Relaxed structures from a DFT study of interstitial Ni at the C core of the basal 90° Shockley partial in SiC (P63mc)

They can include metastable forms and reference structures, such as a clean host or a free molecule. Learned potentials proposed many of the starting structures, and made any amorphous part.

The host after the guest has left (448 C and 448 Si atoms), relaxed in r2SCAN:
896
Lattice="19.5527 -20.1928 -1.5565 17.7566 20.1928 1.5522 0 0 12.3107" pbc="T T T"
C 17.573 -17.967 -0.021
Si 19.362 -17.342 -0.02
C 19.449 -15.449 -0.018
Si 15.935 -14.799 -0.015
Si 21.235 -14.819 -0.019
C 15.97 -12.909 -0.012
C 21.282 -12.918 -0.016
Si 14.206 -12.28 -0.01
Si 19.511 -12.288 -0.014
Si 24.847 -12.301 -0.02
C 14.21 -10.408 -0.009
C 19.525 -10.398 -0.011
C 24.867 -10.393 -0.013
Si 12.436 -9.795 -0.009
Si 17.748 -9.771 -0.009
Si 23.086 -9.752 -0.011
Si 28.436 -9.764 -0.013
C 12.427 -7.923 -0.013
C 17.733 -7.881 -0.006
C 23.083 -7.843 -0.007
C 28.448 -7.834 -0.007
Si 8.898 -7.317 -0.015
Si 14.19 -7.297 -0.008
Si 19.5 -7.244 -0.006
Si 24.865 -7.196 -0.006
Si 30.242 -7.211 -0.015
C 8.915 -5.447 -0.022
C 14.159 -5.425 -0.007
C 19.452 -5.356 -0.003
C 24.839 -5.285 0
C 30.269 -5.293 -0.02
Si 10.687 -4.867 -0.001
Si 5.436 -4.772 -0.011
Si 15.902 -4.764 -0.002
Si 21.214 -4.707 -0.005
Si 32.09 -4.694 -0.013
Si 26.627 -4.618 0.033
C 10.716 -3.015 0.009
C 5.528 -2.881 -0.007
C 15.811 -2.877 0.001
C 21.1 -2.812 -0.007
C 32.171 -2.788 -0.02
Si 9.017 -2.369 -0.005
Si 14.034 -2.28 0.011
Si 3.8 -2.221 -0.007
Si 19.281 -2.202 0.001
Si 24.649 -2.113 0.015
Si 30.381 -2.111 -0.03
C 13.729 -0.416 0.049
C 3.979 -0.325 -0.002
C 19.061 -0.318 0.004
C 36.009 -0.306 -0.015
Si 17.239 0.295 0.025
C 26.572 -2.684 0.093
C 9.472 -0.5 0.135
Si 11.805 -0.001 0.181
Si 27.169 0.539 0.373
Si 25.079 0.539 1.407
C 20.221 -17.977 1.522
Si 22.024 -17.354 1.523
C 22.109 -15.459 1.521
C 16.802 -15.435 1.522
Si 18.579 -14.809 1.521
Si 23.906 -14.837 1.519
C 13.324 -12.885 1.529
C 18.622 -12.914 1.524
C 23.949 -12.928 1.522
Si 16.856 -12.286 1.526
Si 22.175 -12.29 1.523
C 11.553 -10.409 1.531
C 16.865 -10.404 1.529
C 22.193 -10.391 1.527
C 27.541 -10.408 1.526
Si 9.778 -9.798 1.531
Si 15.091 -9.785 1.531
Si 20.412 -9.762 1.529
Si 25.763 -9.751 1.527
C 9.779 -7.93 1.522
C 15.076 -7.904 1.532
C 20.4 -7.864 1.533
C 25.769 -7.83 1.531
Si 11.55 -7.333 1.531
Si 16.838 -7.267 1.534
Si 22.175 -7.224 1.532
Si 27.556 -7.188 1.536
C 11.549 -5.476 1.532
C 6.293 -5.414 1.524
C 16.793 -5.386 1.537
C 22.13 -5.331 1.535
C 27.565 -5.269 1.548
Si 8.065 -4.816 1.518
Si 13.288 -4.818 1.54
Si 18.544 -4.733 1.537
Si 23.902 -4.674 1.536
Si 29.393 -4.658 1.533
C 2.908 -2.853 1.532
C 8.132 -2.932 1.512
C 18.432 -2.842 1.539
C 23.785 -2.78 1.539
C 29.461 -2.761 1.532
Si 11.558 -2.28 1.528
Si 6.425 -2.242 1.52
Si 21.948 -2.174 1.537
Si 33.124 -2.177 1.523
C 6.634 -0.353 1.524
C 1.341 -0.312 1.537
C 21.696 -0.292 1.535
C 33.361 -0.284 1.496
Si 8.463 0.24 1.453
Si 3.143 0.314 1.54
Si 19.894 0.324 1.546
Si 35.16 0.334 1.516
Si 29.926 0.393 1.523
C 8.734 2.123 1.471
C 3.331 2.205 1.533
C 19.719 2.217 1.548
Si 10.605 2.656 1.537
Si 5.145 2.822 1.526
Si 21.462 2.866 1.545
Si 31.854 2.891 1.541
C 10.626 4.595 1.539
C 5.228 4.716 1.529
C 16.043 4.683 1.549
C 21.389 4.752 1.55
C 31.917 4.777 1.541
Si 7.035 5.323 1.517
Si 12.423 5.254 1.548
Si 17.818 5.34 1.548
Si 28.422 5.46 1.55
C 7.069 7.238 1.532
C 12.424 7.185 1.546
C 17.787 7.239 1.547
C 28.424 7.325 1.546
Si 10.646 7.837 1.542
Si 15.999 7.847 1.548
Si 21.34 7.893 1.549
C 16.005 9.748 1.547
C 10.657 9.76 1.545
C 21.335 9.775 1.547
C 26.648 9.787 1.546
Si 14.229 10.388 1.547
Si 19.563 10.399 1.546
Si 24.876 10.403 1.546
C 14.258 12.298 1.548
C 19.587 12.294 1.545
C 24.883 12.278 1.542
Si 16.048 12.924 1.547
Si 21.364 12.916 1.544
C 16.107 14.82 1.547
C 21.415 14.802 1.543
Si 17.904 15.45 1.546
C 18.016 17.348 1.546
Si 16.263 17.992 1.545
C 13.263 -2.953 1.551
Si 16.629 -2.232 1.551
Si 27.668 -2.093 1.608
C 16.387 -0.353 1.56
Si 14.528 0.225 1.605
C 14.348 2.123 1.565
C 30.079 2.287 1.557
C 24.907 2.39 1.554
Si 16.122 2.789 1.556
Si 26.658 2.994 1.604
C 26.66 4.851 1.576
Si 23.141 5.409 1.555
C 23.117 7.291 1.552
Si 26.65 7.923 1.553
C 28.157 -0.239 1.737
C 9.306 -0.418 2.915
C 8.927 -5.455 3.047
Si 9.027 -2.285 3.021
Si 24.69 -2.117 3.047
C 30.821 -0.251 3.013
C 24.413 -0.235 3.004
Si 32.563 0.357 3.048
Si 7.861 2.778 3.034
C 17.568 -17.966 3.058
Si 19.357 -17.34 3.059
C 19.445 -15.447 3.06
Si 15.945 -14.785 3.063
Si 21.232 -14.817 3.059
C 15.976 -12.902 3.066
C 21.279 -12.916 3.061
Si 14.208 -12.282 3.069
Si 19.509 -12.288 3.064
Si 24.848 -12.299 3.06
C 14.212 -10.411 3.071
C 19.524 -10.398 3.068
C 24.867 -10.391 3.065
Si 12.439 -9.8 3.07
Si 17.747 -9.772 3.07
Si 23.086 -9.751 3.066
Si 28.436 -9.761 3.067
C 12.432 -7.933 3.068
C 17.731 -7.882 3.073
C 23.083 -7.842 3.07
C 28.448 -7.832 3.076
Si 8.905 -7.322 3.06
Si 14.191 -7.299 3.074
Si 19.499 -7.245 3.072
Si 24.866 -7.197 3.07
Si 30.242 -7.21 3.077
C 14.162 -5.43 3.081
C 19.45 -5.357 3.076
C 24.841 -5.288 3.072
C 30.271 -5.293 3.084
Si 5.441 -4.77 3.061
Si 10.69 -4.842 3.059
Si 15.902 -4.764 3.081
Si 21.212 -4.709 3.074
Si 32.097 -4.702 3.073
Si 26.63 -4.62 3.077
C 10.727 -2.962 3.066
C 5.54 -2.877 3.056
C 15.811 -2.883 3.091
C 21.093 -2.817 3.075
C 32.19 -2.806 3.075
C 26.58 -2.687 3.08
Si 14.026 -2.271 3.107
Si 3.812 -2.22 3.068
Si 19.276 -2.204 3.079
Si 30.419 -2.115 3.069
C 13.696 -0.442 3.135
C 4.002 -0.325 3.076
C 19.047 -0.321 3.077
C 36.001 -0.303 3.066
Si 0.5 0.324 3.079
Si 5.809 0.289 3.071
Si 17.237 0.293 3.088
Si 22.556 0.362 3.053
C 11.518 2 3.076
C 6.025 2.178 3.065
C 17.056 2.187 3.087
C 22.351 2.249 3.085
C 32.706 2.252 3.073
C 27.522 2.378 3.15
Si 13.376 2.677 3.09
Si 18.811 2.834 3.083
Si 24.066 2.934 3.104
Si 34.48 2.868 3.07
Si 29.272 2.998 3.093
C 13.327 4.61 3.087
C 7.92 4.676 3.058
C 18.729 4.723 3.085
C 24.026 4.806 3.104
C 29.296 4.851 3.083
Si 9.735 5.267 3.076
Si 15.121 5.291 3.086
Si 20.49 5.373 3.086
Si 31.066 5.434 3.081
Si 25.778 5.45 3.11
C 9.75 7.199 3.081
C 15.104 7.207 3.086
C 20.459 7.265 3.086
C 25.768 7.318 3.095
Si 13.32 7.835 3.083
Si 7.973 7.865 3.076
Si 18.676 7.873 3.084
Si 23.994 7.915 3.09
Si 29.31 7.919 3.085
C 13.33 9.749 3.084
C 18.675 9.764 3.084
C 23.991 9.785 3.084
Si 11.554 10.408 3.083
Si 16.9 10.391 3.083
Si 22.22 10.406 3.084
C 11.575 12.335 3.086
C 16.929 12.293 3.084
C 22.237 12.292 3.082
Si 13.373 12.943 3.084
Si 18.711 12.921 3.083
Si 24.012 12.9 3.08
C 13.421 14.845 3.084
C 18.771 14.813 3.083
Si 20.558 15.444 3.082
Si 15.232 15.463 3.084
C 15.336 17.362 3.083
Si 18.922 17.984 3.086
Si 11.253 0.071 3.219
Si 27.874 0.565 3.444
Si 8.494 0.234 4.443
C 8.138 -2.964 4.535
Si 29.969 0.538 4.47
C 20.219 -17.976 4.595
Si 22.021 -17.351 4.595
C 22.107 -15.456 4.596
C 16.799 -15.437 4.601
Si 18.576 -14.81 4.6
Si 23.904 -14.835 4.594
C 13.322 -12.893 4.608
C 18.621 -12.914 4.603
C 23.947 -12.927 4.598
Si 16.856 -12.286 4.606
Si 22.174 -12.288 4.6
C 11.554 -10.412 4.609
C 16.865 -10.404 4.609
C 22.193 -10.39 4.605
C 27.541 -10.405 4.604
Si 9.779 -9.804 4.606
Si 15.091 -9.784 4.61
Si 20.412 -9.761 4.607
Si 25.763 -9.748 4.605
C 9.779 -7.94 4.597
C 15.076 -7.904 4.614
C 20.402 -7.862 4.61
C 25.767 -7.826 4.61
Si 11.548 -7.333 4.603
Si 16.838 -7.266 4.614
Si 22.178 -7.221 4.61
Si 27.551 -7.178 4.615
C 11.54 -5.474 4.604
C 6.292 -5.428 4.594
C 16.794 -5.385 4.62
C 22.137 -5.325 4.612
C 27.543 -5.244 4.627
Si 8.066 -4.835 4.577
Si 13.283 -4.817 4.623
Si 18.544 -4.732 4.617
Si 23.914 -4.667 4.609
Si 29.347 -4.607 4.61
C 2.911 -2.853 4.605
C 13.235 -2.945 4.646
C 18.433 -2.841 4.621
C 23.82 -2.764 4.602
C 29.344 -2.633 4.605
Si 6.442 -2.264 4.587
Si 16.634 -2.228 4.625
Si 21.96 -2.172 4.606
Si 33.135 -2.178 4.605
C 6.683 -0.368 4.597
C 1.367 -0.312 4.62
C 16.404 -0.346 4.628
C 21.698 -0.292 4.582
C 33.362 -0.286 4.602
Si 14.558 0.245 4.617
Si 3.188 0.31 4.632
Si 19.894 0.325 4.603
Si 35.158 0.335 4.608
Si 25.118 0.389 4.603
C 8.765 2.116 4.559
C 14.365 2.143 4.622
C 3.35 2.201 4.622
C 19.714 2.217 4.62
C 24.953 2.288 4.636
C 30.136 2.389 4.621
Si 10.642 2.673 4.622
Si 5.173 2.805 4.623
Si 16.135 2.799 4.62
Si 21.455 2.866 4.62
Si 31.887 2.934 4.614
C 10.639 4.608 4.62
C 5.238 4.707 4.617
C 16.053 4.693 4.623
C 21.387 4.753 4.624
C 31.936 4.806 4.617
Si 7.043 5.321 4.609
Si 12.436 5.271 4.622
Si 17.824 5.345 4.622
Si 23.135 5.422 4.63
Si 28.422 5.449 4.633
C 7.071 7.239 4.615
C 12.428 7.196 4.623
C 17.792 7.243 4.623
C 23.113 7.299 4.627
C 28.424 7.318 4.626
Si 10.649 7.845 4.619
Si 16.004 7.854 4.62
Si 21.337 7.896 4.624
Si 26.651 7.921 4.631
C 10.658 9.765 4.622
C 16.007 9.754 4.621
C 21.333 9.777 4.622
C 26.649 9.783 4.622
Si 14.23 10.392 4.621
Si 19.562 10.401 4.622
Si 24.877 10.401 4.622
C 14.258 12.302 4.623
C 19.587 12.295 4.621
C 24.886 12.277 4.617
Si 16.048 12.925 4.622
Si 21.364 12.917 4.62
C 16.107 14.821 4.622
C 21.418 14.804 4.618
Si 17.904 15.452 4.622
C 18.015 17.351 4.623
Si 16.261 17.993 4.623
Si 11.483 -2.391 4.683
Si 27.386 -2.063 4.675
Si 26.664 2.976 4.678
C 26.658 4.837 4.651
C 26.894 -0.231 4.801
C 11.009 -0.589 4.987
C 9.522 -0.564 5.706
C 17.57 -17.967 6.132
Si 19.357 -17.34 6.132
C 19.445 -15.448 6.136
Si 15.935 -14.799 6.141
Si 21.231 -14.816 6.134
C 15.97 -12.91 6.143
C 21.279 -12.916 6.138
Si 14.206 -12.281 6.146
Si 19.509 -12.287 6.141
Si 24.848 -12.298 6.136
C 14.21 -10.41 6.148
C 19.524 -10.397 6.145
C 24.867 -10.39 6.142
Si 12.436 -9.797 6.149
Si 17.748 -9.771 6.147
Si 23.086 -9.751 6.144
Si 28.437 -9.76 6.143
C 12.427 -7.927 6.149
C 23.083 -7.842 6.148
C 28.449 -7.831 6.149
Si 8.895 -7.346 6.133
Si 24.865 -7.195 6.149
Si 30.242 -7.21 6.14
C 8.909 -5.497 6.116
C 30.269 -5.292 6.135
Si 5.433 -4.794 6.128
Si 32.09 -4.695 6.143
C 5.524 -2.907 6.111
C 21.102 -2.812 6.149
C 32.17 -2.788 6.135
Si 9.007 -2.382 6.052
Si 3.815 -2.228 6.142
Si 30.381 -2.111 6.125
C 24.234 -0.259 6.107
C 36.014 -0.305 6.138
C 30.642 -0.218 6.077
Si 0.5 0.324 6.147
Si 22.489 0.352 6.133
Si 32.495 0.368 6.119
Si 7.937 2.748 6.123
C 7.942 4.664 6.144
C 17.733 -7.881 6.151
Si 14.188 -7.296 6.154
Si 19.501 -7.244 6.15
C 14.158 -5.424 6.164
C 19.453 -5.356 6.153
C 24.839 -5.284 6.155
Si 10.671 -4.902 6.157
Si 15.9 -4.76 6.16
Si 21.215 -4.707 6.151
Si 26.628 -4.617 6.188
C 10.681 -3.08 6.181
C 15.808 -2.871 6.17
C 26.571 -2.683 6.248
Si 14.029 -2.267 6.178
Si 19.284 -2.201 6.154
Si 24.649 -2.113 6.17
C 13.811 -0.383 6.199
C 4.074 -0.334 6.181
C 19.066 -0.317 6.154
Si 5.951 0.255 6.205
Si 17.25 0.301 6.16
C 11.681 2.113 6.155
C 6.085 2.155 6.168
C 17.058 2.194 6.164
C 22.34 2.248 6.156
C 32.693 2.253 6.151
C 27.51 2.357 6.229
Si 13.459 2.779 6.158
Si 18.815 2.836 6.161
Si 24.059 2.938 6.158
Si 29.264 2.947 6.176
Si 34.474 2.865 6.15
C 13.373 4.675 6.163
C 18.732 4.726 6.162
C 24.022 4.808 6.162
C 29.289 4.82 6.169
Si 9.75 5.282 6.157
Si 15.151 5.325 6.161
Si 20.493 5.373 6.163
Si 25.778 5.447 6.184
Si 31.06 5.422 6.159
C 9.754 7.209 6.159
C 15.119 7.229 6.163
C 20.46 7.265 6.163
C 25.768 7.316 6.171
Si 13.331 7.847 6.159
Si 7.975 7.871 6.154
Si 18.679 7.875 6.162
Si 23.993 7.912 6.166
Si 29.31 7.919 6.163
C 13.334 9.755 6.16
C 18.675 9.765 6.16
C 23.989 9.781 6.16
Si 11.557 10.407 6.161
Si 16.9 10.393 6.16
Si 22.218 10.402 6.161
C 11.58 12.326 6.165
C 16.928 12.294 6.161
C 22.234 12.287 6.158
Si 13.376 12.941 6.164
Si 18.711 12.921 6.16
Si 24.009 12.891 6.154
C 13.427 14.842 6.166
C 18.77 14.813 6.159
Si 20.558 15.443 6.157
Si 15.235 15.461 6.163
C 15.343 17.36 6.163
Si 18.927 17.984 6.162
Si 12.028 0.221 6.258
Si 27.168 0.539 6.529
Si 9.456 0.223 7.415
Si 8.046 -4.873 7.638
C 8.082 -3.029 7.567
C 33.359 -0.284 7.649
Si 25.077 0.539 7.562
C 8.971 2.117 7.596
C 20.215 -17.978 7.67
Si 22.017 -17.352 7.666
C 22.105 -15.457 7.67
C 16.801 -15.436 7.678
Si 18.578 -14.809 7.676
Si 23.902 -14.834 7.664
C 13.324 -12.886 7.685
C 18.622 -12.914 7.679
C 23.946 -12.927 7.672
Si 16.856 -12.286 7.681
Si 22.173 -12.288 7.677
C 11.552 -10.411 7.689
C 16.865 -10.405 7.685
C 22.193 -10.39 7.682
C 27.542 -10.406 7.681
Si 9.777 -9.801 7.689
Si 15.091 -9.785 7.687
Si 20.412 -9.762 7.684
Si 25.763 -9.75 7.682
C 9.774 -7.934 7.683
C 15.078 -7.905 7.69
C 20.401 -7.863 7.688
C 25.769 -7.829 7.687
Si 11.546 -7.334 7.694
Si 16.839 -7.266 7.69
Si 22.176 -7.224 7.687
Si 27.556 -7.187 7.692
C 11.534 -5.478 7.701
C 6.271 -5.443 7.674
C 16.796 -5.383 7.695
C 22.131 -5.33 7.69
C 27.565 -5.268 7.704
Si 13.268 -4.801 7.697
Si 18.547 -4.732 7.693
Si 23.903 -4.674 7.692
Si 29.393 -4.658 7.689
C 2.912 -2.862 7.68
C 13.2 -2.913 7.712
C 18.439 -2.84 7.696
C 23.786 -2.78 7.694
C 29.461 -2.761 7.688
Si 6.384 -2.35 7.665
Si 11.435 -2.317 7.698
Si 16.643 -2.226 7.703
Si 21.95 -2.174 7.692
Si 33.124 -2.178 7.677
C 1.349 -0.314 7.683
C 16.428 -0.341 7.713
C 21.695 -0.292 7.691
Si 3.156 0.309 7.684
Si 14.627 0.277 7.728
Si 19.893 0.326 7.701
Si 35.157 0.334 7.667
Si 29.926 0.393 7.678
C 3.34 2.201 7.686
C 14.384 2.169 7.713
C 19.716 2.219 7.703
C 30.079 2.287 7.713
C 24.905 2.391 7.71
Si 5.164 2.809 7.678
Si 10.758 2.763 7.687
Si 16.152 2.815 7.707
Si 21.461 2.867 7.7
Si 31.853 2.891 7.696
C 5.235 4.71 7.683
C 10.685 4.661 7.698
C 16.062 4.706 7.704
C 21.389 4.753 7.704
C 31.917 4.777 7.697
C 26.66 4.85 7.732
Si 7.042 5.325 7.671
Si 12.467 5.309 7.702
Si 17.832 5.351 7.703
Si 23.141 5.409 7.71
Si 28.422 5.459 7.705
C 7.071 7.241 7.689
C 12.441 7.219 7.701
C 17.796 7.248 7.702
C 23.117 7.29 7.706
C 28.424 7.324 7.701
Si 10.653 7.848 7.7
Si 16.01 7.862 7.702
Si 21.34 7.892 7.703
Si 26.65 7.921 7.708
C 10.659 9.767 7.701
C 16.009 9.758 7.701
C 21.334 9.772 7.699
C 26.648 9.784 7.701
Si 14.231 10.393 7.702
Si 19.562 10.398 7.7
Si 24.872 10.394 7.7
C 14.258 12.301 7.703
C 19.583 12.291 7.699
C 24.876 12.264 7.694
Si 16.049 12.924 7.701
Si 21.36 12.909 7.697
C 16.108 14.82 7.701
C 21.41 14.793 7.693
Si 17.906 15.45 7.699
C 18.018 17.347 7.699
Si 16.266 17.992 7.699
Si 27.668 -2.093 7.764
C 6.731 -0.509 7.833
C 11.208 -0.425 7.783
Si 26.657 2.994 7.759
C 28.157 -0.239 7.893
C 8.211 -0.501 8.544
Si 8.823 -2.326 9.094
Si 7.925 2.746 9.127
C 17.568 -17.967 9.213
Si 19.356 -17.341 9.211
C 19.445 -15.448 9.214
Si 15.945 -14.786 9.219
Si 21.231 -14.817 9.211
C 15.976 -12.902 9.222
C 21.279 -12.917 9.216
Si 14.208 -12.282 9.225
Si 19.509 -12.288 9.219
Si 24.848 -12.302 9.211
C 14.211 -10.411 9.226
C 19.524 -10.398 9.223
C 24.868 -10.393 9.219
Si 12.438 -9.799 9.227
Si 17.747 -9.773 9.225
Si 23.087 -9.752 9.222
Si 28.436 -9.762 9.223
C 12.431 -7.931 9.227
C 17.733 -7.882 9.228
C 23.084 -7.843 9.226
C 28.449 -7.833 9.232
Si 8.891 -7.325 9.219
Si 14.19 -7.295 9.226
Si 19.5 -7.245 9.228
Si 24.866 -7.197 9.226
Si 30.242 -7.21 9.233
C 8.891 -5.461 9.206
C 14.159 -5.42 9.228
C 19.452 -5.357 9.231
C 24.841 -5.288 9.227
C 30.271 -5.293 9.24
Si 5.429 -4.8 9.223
Si 10.637 -4.838 9.21
Si 15.901 -4.758 9.232
Si 21.214 -4.708 9.23
Si 32.097 -4.702 9.229
Si 26.631 -4.62 9.233
C 5.522 -2.921 9.228
C 10.588 -2.948 9.21
C 15.806 -2.868 9.238
C 21.096 -2.817 9.231
C 32.19 -2.806 9.23
C 26.58 -2.687 9.236
Si 14.027 -2.26 9.24
Si 3.799 -2.24 9.224
Si 19.281 -2.202 9.236
Si 24.69 -2.117 9.203
Si 30.419 -2.115 9.224
C 3.961 -0.341 9.232
C 19.051 -0.319 9.238
C 30.821 -0.251 9.168
C 35.995 -0.304 9.214
C 24.412 -0.234 9.16
Si 0.491 0.323 9.222
Si 5.746 0.25 9.235
Si 22.554 0.362 9.209
Si 32.564 0.357 9.202
C 6.05 2.145 9.197
C 17.059 2.196 9.25
C 22.348 2.249 9.241
C 32.706 2.252 9.228
Si 18.815 2.839 9.243
Si 34.479 2.868 9.224
Si 29.272 2.998 9.248
C 7.94 4.656 9.189
C 13.373 4.672 9.245
C 18.732 4.727 9.243
C 29.295 4.851 9.239
Si 9.753 5.27 9.232
Si 15.151 5.325 9.245
Si 20.493 5.375 9.243
Si 31.066 5.433 9.236
C 9.754 7.201 9.239
C 15.119 7.229 9.242
C 20.461 7.266 9.242
Si 13.329 7.847 9.244
Si 7.975 7.868 9.23
Si 18.679 7.875 9.242
Si 23.993 7.912 9.246
Si 29.309 7.918 9.241
C 13.332 9.756 9.243
C 18.675 9.764 9.241
C 23.988 9.781 9.24
Si 11.555 10.411 9.241
Si 16.9 10.392 9.242
Si 22.215 10.398 9.239
C 11.575 12.337 9.243
C 16.927 12.293 9.241
C 22.227 12.28 9.237
Si 13.374 12.944 9.241
Si 18.71 12.918 9.239
Si 23.999 12.88 9.233
C 13.422 14.845 9.24
C 18.77 14.81 9.238
Si 20.558 15.435 9.234
Si 15.232 15.462 9.239
C 15.337 17.361 9.236
Si 18.926 17.981 9.236
C 13.791 -0.377 9.273
Si 11.985 0.222 9.272
Si 17.249 0.303 9.254
C 11.675 2.109 9.257
C 27.522 2.378 9.305
Si 13.458 2.778 9.26
Si 24.065 2.934 9.26
C 24.025 4.807 9.26
Si 25.778 5.45 9.266
C 25.768 7.318 9.252
Si 27.875 0.565 9.599
Si 8.274 0.262 10.262
Si 29.97 0.538 10.626
C 20.219 -17.977 10.749
Si 22.019 -17.351 10.746
C 22.108 -15.457 10.748
Si 23.904 -14.835 10.742
C 23.948 -12.928 10.749
C 11.529 -5.453 10.749
Si 8.055 -4.813 10.747
C 8.117 -2.917 10.741
Si 11.458 -2.41 10.749
C 21.697 -0.292 10.741
C 8.751 2.092 10.678
Si 5.156 2.812 10.744
Si 7.041 5.313 10.742
C 16.8 -15.438 10.757
Si 18.579 -14.811 10.756
C 13.32 -12.892 10.764
C 18.622 -12.916 10.758
Si 16.857 -12.286 10.761
Si 22.174 -12.29 10.755
C 11.551 -10.409 10.765
C 16.865 -10.404 10.764
C 22.193 -10.391 10.76
C 27.54 -10.411 10.758
Si 9.777 -9.796 10.765
Si 15.092 -9.784 10.764
Si 20.413 -9.761 10.762
Si 25.763 -9.751 10.76
C 9.774 -7.926 10.758
C 15.078 -7.903 10.764
C 20.403 -7.862 10.766
C 25.768 -7.828 10.765
Si 11.543 -7.321 10.756
Si 16.839 -7.266 10.766
Si 22.178 -7.222 10.765
Si 27.551 -7.179 10.771
C 6.288 -5.422 10.763
C 16.795 -5.384 10.769
C 22.138 -5.325 10.768
C 27.543 -5.245 10.783
Si 13.279 -4.814 10.764
Si 18.545 -4.732 10.77
Si 23.914 -4.667 10.765
Si 29.347 -4.608 10.765
C 2.905 -2.859 10.765
C 13.22 -2.932 10.766
C 18.434 -2.84 10.773
C 23.82 -2.764 10.758
C 29.344 -2.633 10.76
Si 6.401 -2.264 10.767
Si 16.638 -2.227 10.78
Si 21.961 -2.172 10.763
Si 33.135 -2.179 10.76
Si 27.386 -2.063 10.831
C 11.184 -0.52 10.788
C 6.587 -0.374 10.786
C 1.333 -0.314 10.765
C 16.405 -0.345 10.797
C 33.362 -0.286 10.757
Si 3.13 0.311 10.771
Si 14.58 0.261 10.828
Si 19.894 0.325 10.766
Si 35.158 0.334 10.762
Si 25.118 0.389 10.758
C 3.334 2.202 10.757
C 14.371 2.152 10.804
C 19.713 2.218 10.78
C 24.953 2.288 10.791
C 30.137 2.389 10.776
Si 10.663 2.635 10.778
Si 16.142 2.804 10.794
Si 21.455 2.866 10.778
Si 31.887 2.934 10.77
Si 26.664 2.976 10.833
C 10.641 4.584 10.781
C 5.232 4.709 10.752
C 16.056 4.696 10.785
C 21.387 4.754 10.782
C 26.658 4.837 10.807
C 31.937 4.806 10.773
Si 12.437 5.266 10.784
Si 17.827 5.346 10.784
Si 23.135 5.422 10.787
Si 28.422 5.449 10.788
C 7.071 7.233 10.761
C 12.427 7.193 10.779
C 17.793 7.244 10.781
C 23.113 7.298 10.785
C 28.424 7.317 10.782
Si 10.648 7.842 10.778
Si 16.006 7.855 10.783
Si 21.337 7.895 10.783
Si 26.651 7.922 10.788
C 10.658 9.763 10.778
C 16.007 9.754 10.782
C 21.332 9.775 10.781
C 26.647 9.785 10.781
Si 14.23 10.392 10.782
Si 19.561 10.398 10.78
Si 24.873 10.398 10.779
C 14.258 12.302 10.78
C 19.582 12.29 10.779
C 24.876 12.271 10.775
Si 16.048 12.924 10.779
Si 21.358 12.908 10.777
C 16.107 14.82 10.778
C 21.408 14.79 10.776
Si 17.904 15.45 10.776
C 18.015 17.349 10.775
Si 16.26 17.991 10.775
C 26.894 -0.231 10.956
C 9.784 -0.356 11.094
C 30.643 -0.218 12.233
Si 7.852 2.75 12.245
C 24.236 -0.259 12.263
Si 0.492 0.324 12.306
Si 5.788 0.293 12.314
Si 22.491 0.352 12.29
Si 32.497 0.368 12.275
C 6.014 2.177 12.288
C 17.055 2.188 12.331
C 22.341 2.248 12.312
C 32.695 2.253 12.307
Si 13.403 2.705 12.342
Si 18.812 2.833 12.323
Si 24.06 2.938 12.314
Si 29.264 2.947 12.331
Si 34.476 2.864 12.307
C 13.339 4.624 12.323
C 7.92 4.66 12.278
C 18.729 4.722 12.322
C 24.023 4.808 12.318
C 29.289 4.82 12.325
Si 9.732 5.26 12.307
Si 15.128 5.299 12.322
Si 20.491 5.372 12.322
Si 25.778 5.448 12.34
Si 31.059 5.423 12.314
C 9.749 7.194 12.312
C 15.107 7.211 12.318
C 20.459 7.264 12.321
C 25.768 7.317 12.328
Si 13.321 7.833 12.32
Si 7.973 7.863 12.305
Si 18.677 7.873 12.321
Si 23.993 7.913 12.324
Si 29.309 7.921 12.318
C 13.331 9.746 12.319
C 18.675 9.763 12.32
C 23.99 9.784 12.32
Si 11.557 10.403 12.318
Si 16.899 10.39 12.32
Si 22.219 10.403 12.318
C 11.581 12.324 12.32
C 16.927 12.292 12.319
C 22.234 12.289 12.316
Si 13.376 12.94 12.321
Si 18.709 12.919 12.317
Si 24.009 12.895 12.315
C 13.427 14.842 12.322
C 18.768 14.811 12.317
Si 20.555 15.438 12.315
Si 15.235 15.461 12.318
C 15.344 17.36 12.317
Si 18.919 17.982 12.316
C 11.59 1.984 12.368
C 27.511 2.357 12.384
